Relaxed structures: Im-3m Na(110) on Cmcm Hf3AlN(001)

8 cells of Na(110) on 5 of Hf3AlN(001), with [1-1-2] along [510]; the film is strained by −1.6% and −4.3% in the plane and +2.1% along its normal. The learned potential PET-MAD placed the film on the substrate, for up to three pairs of terminations. DFT then relaxed up to 6 Å on each side of the interface, with the rest of the substrate held and the rest of the film rigid, and the same atoms of each slab alone.

The interface (Al15Hf45N15Na32), relaxed in r2SCAN+rVV10:
107
Lattice="-8.237 -5.6627 0 8.237 -5.6627 0 0 0 38.4" pbc="T T F"
Al -3.293 -8.538 7.696
Al 0.002 -8.538 7.696
Al 3.296 -8.538 7.696
Al -1.646 -2.876 7.696
Al 1.649 -2.876 7.696
Hf -4.944 -6.16 7.937
Hf -1.649 -6.16 7.937
Hf 1.646 -6.16 7.937
Hf 4.941 -6.16 7.937
Hf -0.001 -0.497 7.937
Hf -1.649 -9.866 9.662
Hf 1.646 -9.866 9.662
Hf -3.296 -4.203 9.662
Hf -0.001 -4.203 9.662
Hf 3.294 -4.203 9.662
N -4.943 -5.676 10.065
N -1.648 -5.676 10.065
N 1.647 -5.676 10.065
N 4.941 -5.676 10.065
N -0.001 -0.014 10.065
Hf -3.296 -7.131 10.4
Hf -0.001 -7.131 10.4
Hf 3.294 -7.131 10.4
Hf -1.648 -1.468 10.4
Hf 1.646 -1.468 10.4
Hf 0.001 -10.854 12.237
Al -1.646 -8.543 12.247
Al 1.649 -8.543 12.247
Hf -4.942 -5.191 12.237
Hf -1.647 -5.191 12.237
Hf 1.648 -5.191 12.237
Hf 4.943 -5.191 12.237
Al -3.294 -2.88 12.247
Al 0.001 -2.88 12.247
Al 3.296 -2.88 12.247
Hf -3.295 -7.118 14.074
Hf 0 -7.118 14.074
Hf 3.295 -7.118 14.074
Hf -1.647 -1.456 14.074
Hf 1.647 -1.456 14.074
N -4.942 -5.663 14.445
N -1.647 -5.663 14.445
N 1.647 -5.663 14.445
N 4.942 -5.663 14.445
N 0 0 14.445
Hf -1.65 -9.86 14.812
Hf 1.647 -9.858 14.814
Hf -3.292 -4.197 14.812
Hf 0 -4.197 14.817
Hf 3.294 -4.197 14.818
Hf -1.646 -6.168 16.637
Hf 1.647 -6.197 16.616
Hf 4.94 -6.169 16.637
Hf -4.934 -6.149 16.647
Al 1.646 -2.802 16.644
Hf -0.009 -0.486 16.647
Al -3.293 -8.483 16.669
Al -0.009 -8.509 16.682
Al 3.302 -8.509 16.682
Al -1.65 -2.821 16.669
Hf 0.024 -4.269 18.437
Hf 3.27 -4.269 18.435
Hf -1.667 -9.925 18.514
Hf 1.647 -9.917 18.53
Hf -3.278 -4.262 18.514
N -1.622 -5.728 18.945
N 1.647 -5.743 18.89
N 4.914 -5.727 18.945
N -4.931 -5.731 18.97
N -0.013 -0.068 18.97
Hf 1.647 -1.485 19.148
Hf -3.281 -7.16 19.195
Hf 0.013 -7.162 19.191
Hf 3.28 -7.162 19.192
Hf -1.664 -1.497 19.195
Na -1.276 -4.929 21.383
Na 4.544 -4.915 21.385
Na -0.104 -11.01 21.564
Na -4.847 -5.346 21.566
Na 1.622 -3.268 21.767
Na -1.925 -8.106 22.111
Na 1.646 -7.956 22.094
Na -3.012 -2.432 22.116
Na 1.643 -5.431 24.643
Na -6.607 -5.401 24.732
Na -2.496 -5.395 24.722
Na 5.771 -5.391 24.724
Na -0.432 -2.561 24.714
Na 3.702 -2.55 24.689
Na -0.377 -8.259 25.071
Na 3.653 -8.269 25.069
Na -2.482 -8.245 27.781
Na 1.636 -8.245 27.781
Na -4.541 -5.414 27.781
Na -0.423 -5.414 27.781
Na 3.696 -5.414 27.781
Na 7.814 -5.414 27.781
Na -2.482 -2.582 27.781
Na 1.637 -2.582 27.781
Na -0.418 -8.242 30.726
Na 3.7 -8.242 30.726
Na -6.596 -5.41 30.726
Na -2.478 -5.41 30.726
Na 1.641 -5.41 30.726
Na 5.759 -5.41 30.726
Na -0.418 -2.579 30.726
Na 3.7 -2.579 30.726

The strained slab of Im-3m Na(110) alone (Na32), relaxed in r2SCAN+rVV10:
32
Lattice="-8.237 -5.6627 0 8.237 -5.6627 0 0 0 22.4" pbc="T T F"
Na -2.481 -8.245 6.763
Na 1.637 -8.245 6.763
Na -4.54 -5.414 6.763
Na -0.422 -5.414 6.763
Na 3.696 -5.414 6.763
Na 7.815 -5.414 6.763
Na -2.481 -2.583 6.763
Na 1.637 -2.583 6.763
Na -0.427 -8.247 9.71
Na 3.692 -8.247 9.71
Na -6.604 -5.416 9.71
Na -2.486 -5.416 9.71
Na 1.633 -5.416 9.71
Na 5.751 -5.416 9.71
Na -0.427 -2.584 9.71
Na 3.692 -2.584 9.71
Na -2.484 -8.248 12.692
Na 1.635 -8.248 12.692
Na -4.543 -5.417 12.692
Na -0.424 -5.417 12.692
Na 3.694 -5.417 12.692
Na 7.812 -5.417 12.692
Na -2.484 -2.586 12.692
Na 1.635 -2.586 12.692
Na -0.42 -8.245 15.637
Na 3.698 -8.245 15.637
Na -6.598 -5.414 15.637
Na -2.479 -5.414 15.637
Na 1.639 -5.414 15.637
Na 5.758 -5.414 15.637
Na -0.42 -2.582 15.637
Na 3.698 -2.582 15.637

The interface (Al15Hf45N15Na32), relaxed in r2SCAN+rVV10:
107
Lattice="-8.237 -5.6627 0 8.237 -5.6627 0 0 0 38.4" pbc="T T F"
Hf -3.292 -7.142 7.678
Hf 0.003 -7.142 7.678
Hf 3.298 -7.142 7.678
Hf -1.645 -1.48 7.678
Hf 1.65 -1.48 7.678
N -4.944 -5.727 7.837
N -1.65 -5.727 7.837
N 1.645 -5.727 7.837
N 4.94 -5.727 7.837
N -0.002 -0.064 7.837
Hf -1.65 -9.894 8.283
Hf 1.645 -9.894 8.283
Hf -3.297 -4.231 8.283
Hf -0.003 -4.231 8.283
Hf 3.292 -4.231 8.283
Al -3.288 -8.481 10.146
Al 0.007 -8.481 10.146
Al 3.301 -8.481 10.146
Al -1.641 -2.818 10.146
Al 1.654 -2.818 10.146
Hf -4.94 -6.126 10.167
Hf -1.645 -6.126 10.167
Hf 1.649 -6.126 10.167
Hf 4.944 -6.126 10.167
Hf 0.002 -0.463 10.167
Hf -1.648 -9.863 12.017
Hf 1.647 -9.863 12.017
Hf -3.295 -4.2 12.017
Hf -0.001 -4.2 12.017
Hf 3.294 -4.2 12.017
N -4.942 -5.663 12.368
N -1.647 -5.663 12.368
N 1.647 -5.663 12.368
N 4.942 -5.663 12.368
N 0 0 12.368
Hf -3.295 -7.118 12.74
Hf 0 -7.118 12.74
Hf 3.295 -7.118 12.74
Hf -1.647 -1.456 12.74
Hf 1.647 -1.456 12.74
Hf 0 -10.842 14.587
Al -1.651 -8.532 14.584
Al 1.651 -8.532 14.584
Hf -4.941 -5.188 14.588
Hf -1.647 -5.197 14.586
Hf 1.647 -5.198 14.586
Hf 4.941 -5.188 14.588
Al -3.289 -2.873 14.583
Al 0 -2.873 14.582
Al 3.289 -2.873 14.583
Hf -3.301 -7.128 16.44
Hf 0 -7.134 16.443
Hf 3.301 -7.128 16.441
Hf -1.645 -1.452 16.433
Hf 1.645 -1.452 16.433
N 0 -11.32 16.77
N -4.941 -5.667 16.773
N -1.647 -5.679 16.773
N 1.647 -5.679 16.773
N 4.941 -5.667 16.774
Hf 0 -4.198 17.142
Hf -1.657 -9.833 17.168
Hf 1.657 -9.833 17.166
Hf -3.28 -4.187 17.157
Hf 3.28 -4.187 17.156
Hf -1.658 -6.175 18.912
Hf 1.658 -6.174 18.912
Hf -4.935 -6.135 18.914
Hf 4.935 -6.135 18.915
Hf 0.001 -0.435 18.905
Al -3.336 -8.534 19.109
Al 0.002 -8.538 19.126
Al 3.334 -8.535 19.109
Al -1.608 -2.815 19.057
Al 1.611 -2.816 19.059
Na -1.784 -9.991 21.546
Na 1.78 -9.997 21.548
Na -2.7 -4.267 21.541
Na 2.695 -4.267 21.548
Na -0.006 -1.994 21.833
Na -0.002 -6.848 21.949
Na -4.001 -7.187 21.981
Na 3.979 -7.192 21.982
Na -0.006 -4.406 24.691
Na 0.002 -10.066 24.77
Na -4.165 -4.398 24.8
Na 4.163 -4.397 24.803
Na -2.063 -1.588 24.843
Na 2.056 -1.594 24.848
Na -2.051 -7.242 24.928
Na 2.045 -7.238 24.935
Na -4.121 -7.246 27.818
Na -0.002 -7.246 27.818
Na 4.116 -7.246 27.818
Na -6.18 -4.414 27.818
Na -2.062 -4.414 27.818
Na 2.057 -4.414 27.818
Na 6.175 -4.414 27.818
Na -0.003 -1.583 27.818
Na 0.002 -10.074 30.763
Na -2.057 -7.242 30.763
Na 2.061 -7.242 30.763
Na -4.117 -4.411 30.763
Na 0.002 -4.411 30.763
Na 4.12 -4.411 30.763
Na -2.057 -1.58 30.763
Na 2.061 -1.58 30.763
